Relaxed structures from a DFT study of the Lomer edge dislocation in AlSb (F-43m)

They can include metastable forms and reference structures, such as a clean host or a free molecule. Learned potentials proposed many of the starting structures, and made any amorphous part.

A clean dipole's atoms and cell (140 Al and 140 Sb atoms), relaxed in r2SCAN:
280
Lattice="21.6642 -21.9367 -2.1874 21.6663 21.9367 2.1823 0 0 8.7394" pbc="T T T"
Al 21.737 -19.614 -0.002
Sb 19.678 -18 -0.003
Sb 24.007 -18.044 -0.003
Al 26.605 -13.372 -0.003
Al 22.263 -13.35 -0.003
Al 18.028 -13.228 -0.002
Al 13.752 -13.05 -0.002
Sb 24.449 -11.774 -0.003
Sb 28.863 -11.842 -0.003
Sb 20.191 -11.71 -0.002
Sb 11.553 -11.626 -0.001
Sb 15.947 -11.634 -0.002
Al 9.389 -7.269 -0.001
Al 13.716 -7.269 -0.001
Al 17.965 -7.145 -0.002
Al 22.167 -7.043 -0.003
Al 26.532 -7.043 -0.003
Al 30.988 -6.931 -0.003
Al 35.449 -6.932 -0.004
Sb 11.552 -5.836 -0.001
Sb 7.314 -5.679 -0.001
Sb 15.791 -5.679 -0.001
Sb 19.981 -5.467 -0.002
Sb 24.298 -5.469 -0.003
Sb 28.686 -5.419 -0.003
Sb 37.75 -5.42 -0.004
Sb 33.219 -5.274 -0.003
Al 10.267 -1.354 -0.001
Al 12.839 -1.355 -0.001
Al 6.093 -0.878 0
Al 17.013 -0.877 -0.002
Al 1.711 -0.809 0
Al 21.395 -0.809 -0.002
Al 25.788 -0.769 -0.003
Al 40.649 -0.769 -0.004
Al 30.225 -0.707 -0.003
Al 36.213 -0.706 -0.004
Sb 21.295 -21.136 2.183
Al 19.924 -16.458 2.182
Al 24.245 -16.494 2.182
Sb 26.511 -14.956 2.182
Sb 22.136 -14.9 2.182
Sb 17.956 -14.725 2.183
Al 11.553 -10.163 2.184
Al 15.931 -10.168 2.183
Al 20.185 -10.194 2.183
Al 24.447 -10.199 2.182
Al 28.851 -10.219 2.182
Al 33.218 -10.222 2.181
Sb 9.358 -8.732 2.184
Sb 13.747 -8.732 2.183
Sb 18.058 -8.635 2.183
Sb 22.294 -8.592 2.182
Sb 26.634 -8.633 2.182
Sb 31.033 -8.562 2.181
Al 11.553 -4.382 2.184
Al 7.445 -4.199 2.184
Al 15.661 -4.199 2.183
Al 19.747 -3.932 2.183
Al 24.074 -3.912 2.182
Al 28.529 -3.836 2.181
Al 37.909 -3.836 2.181
Al 33.219 -3.645 2.181
Sb 9.566 -2.717 2.184
Sb 13.54 -2.718 2.184
Sb 5.578 -2.38 2.185
Sb 17.527 -2.38 2.183
Sb 21.818 -2.332 2.183
Sb 26.186 -2.309 2.182
Sb 40.25 -2.309 2.18
Sb 30.719 -2.223 2.182
Sb 35.718 -2.223 2.181
Al 8.948 2.102 2.184
Al 14.158 2.102 2.183
Al 4.445 2.283 2.185
Al 18.662 2.283 2.183
Al 23.034 2.322 2.182
Al 27.336 2.377 2.182
Al 39.102 2.378 2.18
Al 31.316 2.896 2.181
Al 35.122 2.896 2.181
Sb 11.553 3.405 2.184
Sb 6.815 3.775 2.184
Sb 16.291 3.775 2.183
Sb 20.764 3.893 2.183
Sb 25.094 3.936 2.183
Sb 29.111 4.277 2.182
Sb 37.326 4.278 2.181
Sb 33.219 4.633 2.181
Al 9.368 8.416 2.184
Al 13.74 8.416 2.184
Al 18.167 8.564 2.183
Al 22.509 8.586 2.183
Al 26.744 8.709 2.182
Al 31.02 8.887 2.181
Sb 11.554 10.077 2.184
Sb 15.908 10.094 2.184
Sb 20.323 10.162 2.183
Sb 24.581 10.227 2.182
Sb 28.825 10.303 2.182
Al 26.808 14.792 2.182
Al 18.241 14.893 2.184
Al 22.605 14.894 2.183
Sb 20.474 16.468 2.183
Sb 24.79 16.469 2.183
Al 21.737 -19.614 4.368
Sb 19.678 -18 4.367
Sb 24.007 -18.043 4.367
Al 26.605 -13.372 4.367
Al 22.263 -13.35 4.367
Al 18.028 -13.228 4.368
Al 13.751 -13.05 4.368
Sb 24.449 -11.774 4.367
Sb 28.863 -11.842 4.366
Sb 20.191 -11.71 4.368
Sb 11.552 -11.626 4.369
Sb 15.947 -11.634 4.368
Al 9.389 -7.27 4.369
Al 13.717 -7.269 4.368
Al 17.965 -7.145 4.368
Al 22.167 -7.043 4.367
Al 26.532 -7.043 4.366
Al 30.988 -6.931 4.366
Al 35.449 -6.932 4.366
Sb 11.552 -5.836 4.369
Sb 7.314 -5.679 4.369
Sb 15.791 -5.679 4.369
Sb 19.981 -5.467 4.367
Sb 24.298 -5.469 4.367
Sb 28.686 -5.419 4.366
Sb 37.751 -5.42 4.366
Sb 33.219 -5.274 4.366
Al 10.267 -1.354 4.368
Al 12.839 -1.354 4.369
Al 6.093 -0.877 4.37
Al 17.012 -0.877 4.368
Al 1.711 -0.809 4.37
Al 21.395 -0.809 4.368
Al 25.789 -0.769 4.367
Al 40.649 -0.769 4.365
Al 30.224 -0.707 4.367
Al 36.214 -0.706 4.366
Sb 8.475 0.597 4.369
Sb 14.631 0.597 4.368
Sb 4.025 0.758 4.37
Sb 19.081 0.758 4.367
Sb 23.476 0.801 4.367
Sb 27.872 0.865 4.367
Sb 38.566 0.866 4.365
Sb 31.785 1.435 4.366
Sb 34.652 1.435 4.366
Al 11.553 5.073 4.368
Al 6.987 5.349 4.369
Al 16.121 5.349 4.368
Al 20.526 5.443 4.368
Al 24.848 5.478 4.367
Al 29.013 5.767 4.367
Al 37.425 5.767 4.366
Al 33.219 6.055 4.366
Sb 9.348 6.776 4.369
Sb 13.759 6.776 4.369
Sb 18.26 6.98 4.368
Sb 22.635 7.037 4.368
Sb 26.816 7.212 4.367
Sb 31.022 7.432 4.366
Sb 35.416 7.433 4.366
Al 15.921 11.717 4.369
Al 20.325 11.737 4.368
Al 24.587 11.743 4.367
Al 28.84 11.768 4.367
Sb 18.138 13.304 4.368
Sb 22.478 13.345 4.368
Sb 26.714 13.302 4.367
Sb 13.739 13.375 4.369
Al 20.698 18.024 4.368
Al 25.026 18.004 4.368
Sb 22.954 19.605 4.367
Al 39.102 2.378 6.55
Sb 21.295 -21.136 6.552
Al 19.924 -16.458 6.552
Al 24.245 -16.494 6.552
Sb 26.511 -14.956 6.552
Sb 22.136 -14.9 6.552
Sb 17.956 -14.725 6.553
Al 11.553 -10.163 6.554
Al 15.931 -10.168 6.553
Al 20.185 -10.194 6.553
Al 24.447 -10.199 6.551
Al 28.851 -10.219 6.551
Al 33.218 -10.222 6.551
Sb 9.359 -8.732 6.554
Sb 13.747 -8.732 6.553
Sb 18.058 -8.635 6.553
Sb 22.294 -8.592 6.552
Sb 26.634 -8.632 6.551
Sb 31.033 -8.562 6.551
Al 11.552 -4.382 6.553
Al 7.445 -4.199 6.554
Al 15.661 -4.199 6.554
Al 19.747 -3.932 6.552
Al 24.074 -3.912 6.552
Al 28.528 -3.836 6.551
Al 37.909 -3.836 6.551
Al 33.219 -3.646 6.551
Sb 9.566 -2.717 6.553
Sb 13.539 -2.718 6.554
Sb 5.578 -2.381 6.554
Sb 17.527 -2.38 6.552
Sb 21.818 -2.332 6.552
Sb 26.186 -2.309 6.552
Sb 40.25 -2.309 6.55
Sb 30.719 -2.223 6.551
Sb 35.719 -2.223 6.551
Al 8.948 2.102 6.554
Al 14.158 2.102 6.553
Al 4.445 2.283 6.555
Al 18.662 2.283 6.553
Al 23.034 2.322 6.552
Al 27.336 2.377 6.552
Al 31.316 2.896 6.551
Al 35.122 2.896 6.551
Sb 11.553 3.406 6.553
Sb 6.815 3.775 6.554
Sb 16.291 3.775 6.553
Sb 20.764 3.893 6.553
Sb 25.094 3.936 6.552
Sb 29.111 4.277 6.552
Sb 37.326 4.277 6.551
Sb 33.219 4.633 6.551
Al 9.368 8.416 6.554
Al 13.74 8.416 6.554
Al 18.166 8.564 6.553
Al 22.509 8.586 6.552
Al 26.744 8.709 6.552
Al 31.02 8.887 6.551
Sb 11.554 10.077 6.554
Sb 15.908 10.094 6.553
Sb 20.323 10.162 6.553
Sb 24.581 10.227 6.552
Sb 28.825 10.303 6.552
Al 26.807 14.791 6.552
Al 18.241 14.893 6.553
Al 22.605 14.894 6.552
Sb 20.474 16.468 6.553
Sb 24.79 16.469 6.552
Sb 8.475 0.597 8.739
Sb 14.631 0.597 8.738
Sb 4.025 0.758 8.74
Sb 19.081 0.758 8.737
Sb 23.476 0.801 8.737
Sb 27.872 0.865 8.737
Sb 38.566 0.866 8.735
Sb 31.786 1.435 8.736
Sb 34.652 1.436 8.736
Al 11.553 5.072 8.739
Al 6.986 5.349 8.739
Al 16.121 5.349 8.738
Al 20.526 5.443 8.737
Al 24.848 5.478 8.737
Al 29.013 5.767 8.736
Al 37.425 5.767 8.735
Al 33.219 6.054 8.736
Sb 9.348 6.776 8.739
Sb 13.758 6.776 8.738
Sb 18.261 6.98 8.738
Sb 22.635 7.037 8.737
Sb 26.815 7.212 8.736
Sb 31.022 7.432 8.736
Sb 35.415 7.433 8.735
Al 15.921 11.718 8.738
Al 20.325 11.737 8.738
Al 24.587 11.743 8.737
Al 28.841 11.769 8.736
Sb 18.138 13.304 8.738
Sb 22.478 13.345 8.737
Sb 26.714 13.302 8.736
Sb 13.739 13.375 8.738
Al 20.698 18.024 8.738
Al 25.025 18.004 8.737
Sb 22.954 19.605 8.737

A clean dipole's atoms and cell (140 Al and 140 Sb atoms, net moment 1 μB), relaxed in r2SCAN:
280
Lattice="22.4081 -21.7562 -1.9916 21.2555 21.7562 2.1821 0 0 8.7394" pbc="T T T"
Sb 4.384 -0.787 0.047
Sb 16.581 -13.324 0.142
Al 10.065 -8.784 0.066
Al 14.402 -8.838 0.101
Al 18.689 -8.762 0.137
Sb 12.241 -7.365 0.084
Sb 16.503 -7.277 0.111
Sb 8.032 -7.115 0.057
Sb 20.776 -7.141 0.133
Al 13.694 -3.033 0.092
Al 18.075 -2.799 0.106
Al 10.918 -2.655 0.067
Al 6.505 -2.382 0.054
Al 22.104 -2.387 0.114
Al 26.51 -2.124 0.132
Sb 15.822 -1.424 0.093
Sb 8.843 -0.905 0.065
Sb 19.794 -0.836 0.095
Sb 24.084 -0.696 0.098
Al 22.668 -20.993 0.229
Sb 20.571 -19.418 0.216
Al 18.751 -14.82 0.183
Al 23.111 -14.736 0.208
Al 27.466 -14.692 0.237
Sb 20.921 -13.247 0.178
Sb 25.305 -13.123 0.216
Al 23.042 -8.564 0.165
Al 27.489 -8.25 0.233
Sb 25.126 -6.884 0.159
Sb 39.303 -0.77 0.233
Sb 34.96 -0.654 0.249
Sb 29.684 -13.1 0.262
Al 31.911 -8.242 0.283
Sb 29.683 -6.566 0.282
Al 37.013 -2.295 0.272
Sb 34.172 -6.701 0.352
Al 32.375 -1.619 0.561
Al 31.371 0.732 1.448
Sb 12.637 -0.093 1.552
Sb 29.522 2.607 1.973
Al 27.478 0.966 2.089
Al 27.07 7.083 2.149
Al 8.12 -5.595 2.23
Sb 6.135 -3.892 2.243
Al 15.249 0.095 2.187
Al 8.91 0.677 2.244
Al 4.579 0.762 2.231
Sb 11.159 2.246 2.209
Sb 6.826 2.313 2.237
Sb 2.48 2.356 2.22
Sb 25.366 2.584 2.185
Al 22.768 7.082 2.22
Al 31.367 7.11 2.232
Sb 20.549 8.576 2.239
Sb 24.913 8.629 2.196
Sb 29.198 8.604 2.226
Al 18.427 13.199 2.247
Al 22.826 13.221 2.222
Al 27.102 13.163 2.227
Sb 20.666 14.751 2.23
Sb 25.022 14.778 2.228
Al 19 19.405 2.229
Al 23.373 19.407 2.226
Sb 21.258 20.979 2.22
Al 16.603 -11.829 2.322
Al 12.264 -11.743 2.262
Sb 14.457 -10.306 2.285
Sb 18.744 -10.268 2.322
Al 12.172 -5.923 2.274
Al 16.382 -5.81 2.299
Al 20.628 -5.652 2.333
Al 24.952 -5.322 2.339
Sb 14.212 -4.34 2.339
Sb 18.409 -4.176 2.335
Sb 10.287 -4.112 2.254
Sb 22.58 -3.897 2.308
Sb 27.036 -3.652 2.331
Al 19.223 0.665 2.274
Al 23.491 0.785 2.273
Sb 16.843 2.18 2.254
Sb 21.214 2.359 2.265
Al 13.925 6.831 2.262
Al 35.648 6.936 2.314
Al 9.442 7.019 2.27
Al 18.404 6.965 2.264
Sb 11.721 8.516 2.27
Sb 16.115 8.462 2.269
Sb 33.558 8.544 2.261
Al 13.946 13.361 2.294
Sb 16.276 14.786 2.258
Al 20.778 -17.883 2.397
Al 25.118 -17.852 2.413
Sb 18.651 -16.332 2.373
Sb 22.984 -16.286 2.396
Sb 27.36 -16.27 2.421
Al 20.959 -11.72 2.357
Al 25.357 -11.542 2.396
Al 29.707 -11.472 2.436
Sb 23.102 -10.111 2.35
Sb 27.518 -9.869 2.419
Al 35.372 0.843 2.418
Al 39.616 0.756 2.412
Sb 33.298 2.415 2.356
Sb 37.563 2.372 2.395
Sb 31.928 -9.893 2.464
Al 29.614 -4.899 2.476
Sb 36.689 -3.819 2.463
Al 34.204 -5.063 2.555
Sb 32.001 -3.299 2.692
Al 29.357 4.088 4.184
Sb 28.335 -0.294 4.263
Sb 27.184 5.603 4.322
Al 10.055 -8.793 4.436
Sb 8.045 -7.095 4.426
Al 10.901 -2.68 4.44
Al 6.528 -2.364 4.423
Sb 8.874 -0.889 4.434
Sb 4.391 -0.788 4.416
Al 11.643 3.731 4.443
Al 7.083 3.868 4.424
Al 20.851 3.885 4.446
Al 25.082 4.044 4.372
Sb 14.004 5.16 4.448
Sb 9.413 5.36 4.436
Sb 18.53 5.378 4.447
Sb 22.884 5.567 4.404
Sb 31.429 5.653 4.416
Al 20.549 10.126 4.421
Al 24.894 10.138 4.387
Al 29.158 10.073 4.411
Sb 31.344 11.502 4.43
Sb 18.339 11.633 4.432
Sb 22.738 11.682 4.405
Sb 27.055 11.664 4.414
Al 16.42 16.342 4.441
Al 20.838 16.299 4.415
Al 25.182 16.311 4.415
Sb 18.712 17.867 4.416
Sb 23.071 17.874 4.411
Sb 16.582 -13.32 4.511
Sb 20.92 -13.243 4.547
Al 14.402 -8.846 4.471
Al 18.695 -8.774 4.508
Al 23.062 -8.583 4.536
Sb 12.232 -7.385 4.454
Sb 16.508 -7.294 4.482
Sb 20.798 -7.174 4.504
Sb 25.131 -6.887 4.532
Al 13.513 -2.854 4.459
Al 17.89 -2.669 4.473
Al 22.075 -2.385 4.483
Al 26.497 -2.121 4.501
Sb 15.602 -1.246 4.459
Sb 19.748 -0.837 4.464
Sb 24.062 -0.698 4.467
Al 16.43 3.701 4.452
Al 33.412 3.937 4.535
Sb 35.598 5.435 4.503
Al 16.104 10.085 4.454
Al 11.704 10.168 4.452
Sb 13.923 11.74 4.474
Al 22.669 -20.994 4.598
Sb 20.571 -19.419 4.585
Al 18.75 -14.818 4.552
Al 23.11 -14.733 4.577
Al 27.464 -14.689 4.602
Sb 25.302 -13.118 4.584
Sb 29.683 -13.098 4.61
Al 27.493 -8.251 4.607
Al 37.013 -2.295 4.641
Sb 39.303 -0.77 4.602
Sb 34.96 -0.654 4.618
Al 37.717 3.881 4.572
Al 31.913 -8.243 4.654
Sb 34.173 -6.701 4.723
Sb 29.686 -6.567 4.653
Al 32.375 -1.618 4.929
Al 31.37 0.732 5.816
Sb 29.521 2.608 6.341
Al 27.477 0.966 6.459
Al 27.072 7.084 6.519
Al 12.264 -11.743 6.633
Al 12.171 -5.922 6.631
Al 8.118 -5.596 6.624
Sb 14.21 -4.338 6.584
Sb 18.407 -4.175 6.619
Sb 10.284 -4.114 6.624
Sb 6.134 -3.891 6.603
Al 8.911 0.676 6.624
Al 19.223 0.665 6.647
Al 4.579 0.762 6.601
Al 23.491 0.785 6.644
Sb 6.827 2.313 6.61
Sb 2.481 2.355 6.59
Sb 21.214 2.359 6.637
Sb 25.366 2.584 6.555
Al 13.925 6.831 6.635
Al 9.441 7.021 6.601
Al 18.405 6.965 6.627
Al 22.767 7.08 6.589
Al 31.368 7.112 6.602
Sb 11.72 8.516 6.631
Sb 16.115 8.462 6.636
Sb 33.559 8.546 6.631
Sb 20.549 8.576 6.605
Sb 24.912 8.626 6.566
Sb 29.2 8.607 6.596
Al 18.428 13.199 6.617
Al 22.826 13.218 6.593
Al 27.113 13.175 6.597
Sb 16.277 14.785 6.629
Sb 20.667 14.751 6.6
Sb 25.021 14.774 6.598
Al 19.001 19.405 6.598
Al 23.377 19.407 6.595
Sb 21.26 20.979 6.589
Sb 18.649 -16.332 6.741
Al 16.604 -11.829 6.694
Al 20.96 -11.721 6.73
Sb 14.458 -10.306 6.659
Sb 18.745 -10.269 6.699
Sb 23.104 -10.113 6.73
Al 16.38 -5.809 6.659
Al 20.626 -5.651 6.666
Al 24.949 -5.32 6.706
Sb 22.578 -3.895 6.671
Sb 27.035 -3.651 6.698
Al 15.251 0.09 6.731
Sb 11.163 2.239 6.675
Sb 16.842 2.179 6.654
Sb 33.297 2.414 6.726
Al 35.649 6.938 6.683
Al 13.947 13.361 6.666
Al 20.775 -17.883 6.766
Al 25.11 -17.851 6.782
Sb 22.978 -16.285 6.764
Sb 27.345 -16.265 6.789
Al 25.36 -11.544 6.771
Al 29.719 -11.49 6.807
Sb 27.527 -9.879 6.79
Sb 31.93 -9.897 6.834
Al 29.613 -4.897 6.844
Sb 36.689 -3.819 6.832
Al 35.372 0.842 6.788
Al 39.616 0.755 6.782
Sb 37.563 2.372 6.764
Al 34.204 -5.062 6.924
Sb 32.001 -3.298 7.062
Sb 12.637 -0.098 7.362
Sb 28.342 -0.29 8.632
Al 29.357 4.086 8.554
Al 25.08 4.044 8.742
Sb 27.184 5.602 8.691
Al 16.422 3.734 8.821
Al 7.066 3.879 8.793
Al 11.521 3.852 8.81
Al 20.847 3.888 8.816
Sb 13.967 5.17 8.818
Sb 18.531 5.393 8.816
Sb 9.337 5.452 8.804
Sb 22.882 5.568 8.775
Sb 31.428 5.653 8.785
Al 16.104 10.082 8.824
Al 20.547 10.122 8.791
Al 24.894 10.138 8.754
Al 29.158 10.073 8.784
Al 11.703 10.161 8.823
Sb 31.344 11.502 8.805
Sb 18.339 11.631 8.802
Sb 13.923 11.735 8.844
Sb 22.736 11.68 8.776
Sb 27.055 11.665 8.777
Al 16.421 16.343 8.811
Al 20.838 16.3 8.784
Al 25.181 16.312 8.781
Sb 18.712 17.868 8.786
Sb 23.071 17.875 8.781
Al 33.412 3.938 8.904
Al 37.716 3.881 8.941
Sb 35.598 5.436 8.872

A clean dipole's atoms and cell (140 Al and 140 Sb atoms), relaxed in r2SCAN:
280
Lattice="22.3037 -21.9627 -2.1532 21.0363 21.9627 2.1735 0 0 8.7394" pbc="T T T"
Al 22.038 -21.194 0.043
Sb 24.294 -19.627 0.04
Al 18.19 -14.999 0.039
Al 22.526 -14.955 0.038
Al 26.882 -14.926 0.033
Sb 16.128 -13.369 0.04
Sb 20.37 -13.422 0.038
Sb 24.725 -13.35 0.033
Sb 29.093 -13.321 0.03
Al 14.016 -8.791 0.04
Al 18.248 -8.803 0.037
Al 9.67 -8.738 0.04
Al 22.546 -8.695 0.032
Al 26.918 -8.497 0.023
Al 31.356 -8.536 0.023
Sb 11.845 -7.34 0.044
Sb 16.117 -7.253 0.037
Sb 20.342 -7.193 0.033
Sb 7.619 -7.096 0.04
Sb 24.638 -7.011 0.029
Sb 33.642 -7.045 0.029
Sb 29.124 -6.871 0.025
Al 17.65 -2.781 0.02
Al 10.558 -2.709 0.042
Al 6.12 -2.357 0.023
Al 21.698 -2.412 0.032
Al 40.636 -2.354 0.033
Al 26.03 -2.27 0.022
Al 36.246 -2.338 0.031
Sb 15.399 -1.418 0.008
Sb 8.486 -0.921 -0.003
Sb 19.418 -0.851 0.037
Sb 3.963 -0.784 0.015
Sb 34.099 -0.753 0.032
Sb 38.493 -0.785 0.031
Sb 23.699 -0.729 0.025
Sb 27.63 -0.188 0.019
Al 13.185 -2.925 0.083
Al 31.813 -2.234 0.075
Sb 13.086 1.394 0.947
Sb 10.687 2.297 2.123
Al 20.166 -18.1 2.225
Al 24.527 -18.076 2.224
Sb 18.045 -16.541 2.225
Sb 22.384 -16.513 2.223
Sb 26.78 -16.509 2.215
Al 16.158 -11.862 2.223
Al 20.437 -11.873 2.22
Al 24.786 -11.768 2.214
Al 11.886 -11.656 2.22
Al 29.119 -11.709 2.203
Sb 14.08 -10.259 2.22
Sb 18.3 -10.319 2.221
Sb 22.586 -10.261 2.213
Sb 31.359 -10.161 2.207
Sb 26.941 -10.102 2.209
Al 11.779 -5.884 2.229
Al 15.973 -5.795 2.234
Al 20.199 -5.684 2.231
Al 7.703 -5.597 2.228
Al 24.487 -5.432 2.216
Al 33.689 -5.448 2.212
Al 29.078 -5.239 2.211
Sb 18.011 -4.172 2.245
Sb 9.844 -4.125 2.224
Sb 5.726 -3.874 2.212
Sb 22.167 -3.936 2.221
Sb 35.981 -3.903 2.214
Sb 26.607 -3.774 2.214
Sb 31.495 -3.834 2.21
Al 15.004 0.039 2.173
Al 8.509 0.611 2.19
Al 18.966 0.668 2.228
Al 4.135 0.771 2.196
Al 23.255 0.802 2.212
Al 34.214 0.797 2.213
Al 38.657 0.768 2.215
Al 27.373 1.236 2.213
Sb 16.607 2.151 2.234
Sb 6.422 2.292 2.184
Sb 40.925 2.323 2.214
Sb 20.956 2.376 2.21
Sb 36.498 2.354 2.213
Sb 25.1 2.679 2.212
Sb 32.276 2.739 2.211
Sb 29.356 2.968 2.214
Al 13.494 6.834 2.172
Al 8.962 7.022 2.176
Al 17.969 6.958 2.197
Al 34.965 7.142 2.213
Al 22.261 7.186 2.208
Al 26.531 7.289 2.21
Al 30.757 7.478 2.212
Sb 11.265 8.491 2.18
Sb 15.687 8.46 2.189
Sb 20.039 8.667 2.202
Sb 24.352 8.794 2.208
Sb 32.962 8.838 2.213
Sb 28.569 8.901 2.212
Al 13.517 13.291 2.181
Al 17.891 13.316 2.189
Al 22.239 13.405 2.2
Al 26.476 13.405 2.208
Sb 15.727 14.893 2.184
Sb 20.075 14.934 2.191
Sb 24.392 15.009 2.201
Al 22.724 19.635 2.19
Sb 20.576 21.186 2.186
Sb 13.828 -4.317 2.264
Al 31.81 -2.234 4.346
Al 11.186 3.799 4.323
Sb 8.937 5.391 4.344
Al 22.03 -21.194 4.413
Sb 24.28 -19.625 4.41
Al 18.192 -14.997 4.408
Al 22.527 -14.953 4.406
Al 26.884 -14.928 4.398
Sb 16.13 -13.366 4.409
Sb 20.372 -13.42 4.406
Sb 24.726 -13.348 4.4
Sb 29.09 -13.317 4.375
Al 14.013 -8.803 4.409
Al 18.252 -8.813 4.411
Al 9.67 -8.74 4.411
Al 22.563 -8.712 4.401
Al 26.922 -8.499 4.398
Al 31.357 -8.537 4.393
Sb 11.846 -7.345 4.41
Sb 16.119 -7.271 4.417
Sb 20.36 -7.221 4.4
Sb 7.622 -7.094 4.416
Sb 24.642 -7.014 4.4
Sb 33.643 -7.045 4.394
Sb 29.127 -6.872 4.395
Al 13.103 -2.909 4.423
Al 10.494 -2.719 4.413
Al 17.503 -2.677 4.396
Al 6.114 -2.352 4.397
Al 21.67 -2.415 4.409
Al 40.634 -2.354 4.402
Al 26.015 -2.27 4.402
Al 36.244 -2.338 4.398
Sb 15.191 -1.296 4.425
Sb 8.469 -0.903 4.408
Sb 3.958 -0.781 4.383
Sb 19.377 -0.85 4.418
Sb 34.096 -0.753 4.393
Sb 38.491 -0.785 4.399
Sb 23.676 -0.73 4.403
Sb 27.618 -0.189 4.407
Al 16.056 3.678 4.401
Al 6.635 3.856 4.37
Al 20.46 3.89 4.394
Al 36.866 3.88 4.399
Al 24.628 4.165 4.376
Al 32.694 4.247 4.393
Al 28.876 4.392 4.418
Sb 13.597 5.161 4.352
Sb 18.133 5.385 4.394
Sb 34.92 5.63 4.4
Sb 22.416 5.658 4.388
Sb 26.65 5.802 4.4
Sb 30.832 6.061 4.408
Al 11.251 10.131 4.356
Al 15.671 10.075 4.37
Al 20.026 10.224 4.389
Al 24.319 10.317 4.391
Al 28.538 10.361 4.396
Sb 13.483 11.689 4.365
Sb 17.821 11.738 4.376
Sb 30.73 11.759 4.398
Sb 22.159 11.851 4.385
Sb 26.419 11.908 4.394
Al 15.841 16.471 4.37
Al 20.226 16.494 4.376
Al 24.554 16.549 4.384
Sb 18.081 18.055 4.371
Sb 22.429 18.098 4.375
Al 30.048 -0.703 5.287
Sb 18.024 -4.175 6.544
Sb 10.73 2.33 6.542
Al 13.493 6.835 6.541
Al 8.962 7.034 6.505
Sb 11.267 8.497 6.531
Sb 15.689 8.459 6.55
Al 20.16 -18.1 6.594
Al 24.514 -18.074 6.594
Sb 18.041 -16.541 6.593
Sb 22.375 -16.511 6.592
Sb 26.759 -16.502 6.588
Al 16.158 -11.862 6.595
Al 20.44 -11.876 6.593
Al 24.789 -11.769 6.587
Al 11.886 -11.658 6.599
Al 29.134 -11.729 6.575
Sb 14.079 -10.259 6.598
Sb 18.303 -10.323 6.597
Sb 22.588 -10.262 6.59
Sb 31.365 -10.168 6.578
Sb 26.953 -10.113 6.581
Al 11.794 -5.89 6.596
Al 15.967 -5.776 6.591
Al 20.207 -5.689 6.57
Al 7.713 -5.586 6.6
Al 33.698 -5.459 6.582
Al 24.493 -5.434 6.584
Al 29.111 -5.24 6.58
Sb 13.82 -4.292 6.605
Sb 9.867 -4.123 6.605
Sb 5.726 -3.877 6.58
Sb 22.176 -3.94 6.588
Sb 35.981 -3.9 6.584
Sb 26.62 -3.782 6.581
Sb 31.518 -3.823 6.58
Al 14.816 0.107 6.639
Al 8.516 0.704 6.572
Al 18.867 0.67 6.602
Al 4.115 0.768 6.568
Al 23.198 0.806 6.585
Al 34.206 0.787 6.582
Al 38.653 0.766 6.584
Al 27.184 1.236 6.584
Sb 16.459 2.166 6.612
Sb 6.38 2.299 6.559
Sb 36.492 2.349 6.582
Sb 40.919 2.323 6.584
Sb 20.878 2.366 6.585
Sb 24.988 2.738 6.583
Sb 32.279 2.739 6.582
Sb 29.322 2.878 6.582
Al 17.972 6.959 6.584
Al 34.967 7.146 6.582
Al 22.275 7.175 6.58
Al 26.526 7.296 6.581
Al 30.77 7.502 6.582
Sb 20.049 8.66 6.575
Sb 24.351 8.8 6.577
Sb 28.569 8.904 6.581
Sb 32.975 8.854 6.582
Al 13.516 13.291 6.551
Al 17.89 13.318 6.561
Al 22.24 13.403 6.569
Al 26.479 13.405 6.581
Sb 15.726 14.894 6.556
Sb 20.076 14.933 6.562
Sb 24.393 15.008 6.569
Al 22.721 19.635 6.558
Sb 20.573 21.186 6.555
Sb 12.207 0.007 7.336
Al 30.057 -0.698 7.873
Al 6.612 3.871 8.736
Al 11.036 3.907 8.723
Al 28.872 4.391 8.747
Sb 13.521 5.208 8.726
Sb 8.846 5.488 8.701
Al 11.256 10.116 8.728
Al 15.666 10.067 8.739
Sb 13.481 11.685 8.736
Sb 17.817 11.733 8.744
Al 15.841 16.474 8.74
Al 20.228 16.496 8.745
Sb 18.082 18.056 8.741
Sb 22.432 18.099 8.745
Al 15.945 3.671 8.804
Al 20.434 3.895 8.769
Al 36.863 3.88 8.765
Al 24.619 4.164 8.788
Al 32.692 4.248 8.77
Sb 18.082 5.361 8.764
Sb 34.918 5.631 8.766
Sb 22.403 5.654 8.771
Sb 26.644 5.801 8.762
Sb 30.828 6.061 8.756
Al 20.028 10.227 8.755
Al 24.318 10.316 8.764
Al 28.538 10.361 8.767
Sb 30.731 11.757 8.77
Sb 22.16 11.853 8.756
Sb 26.417 11.905 8.765
Al 24.554 16.546 8.753
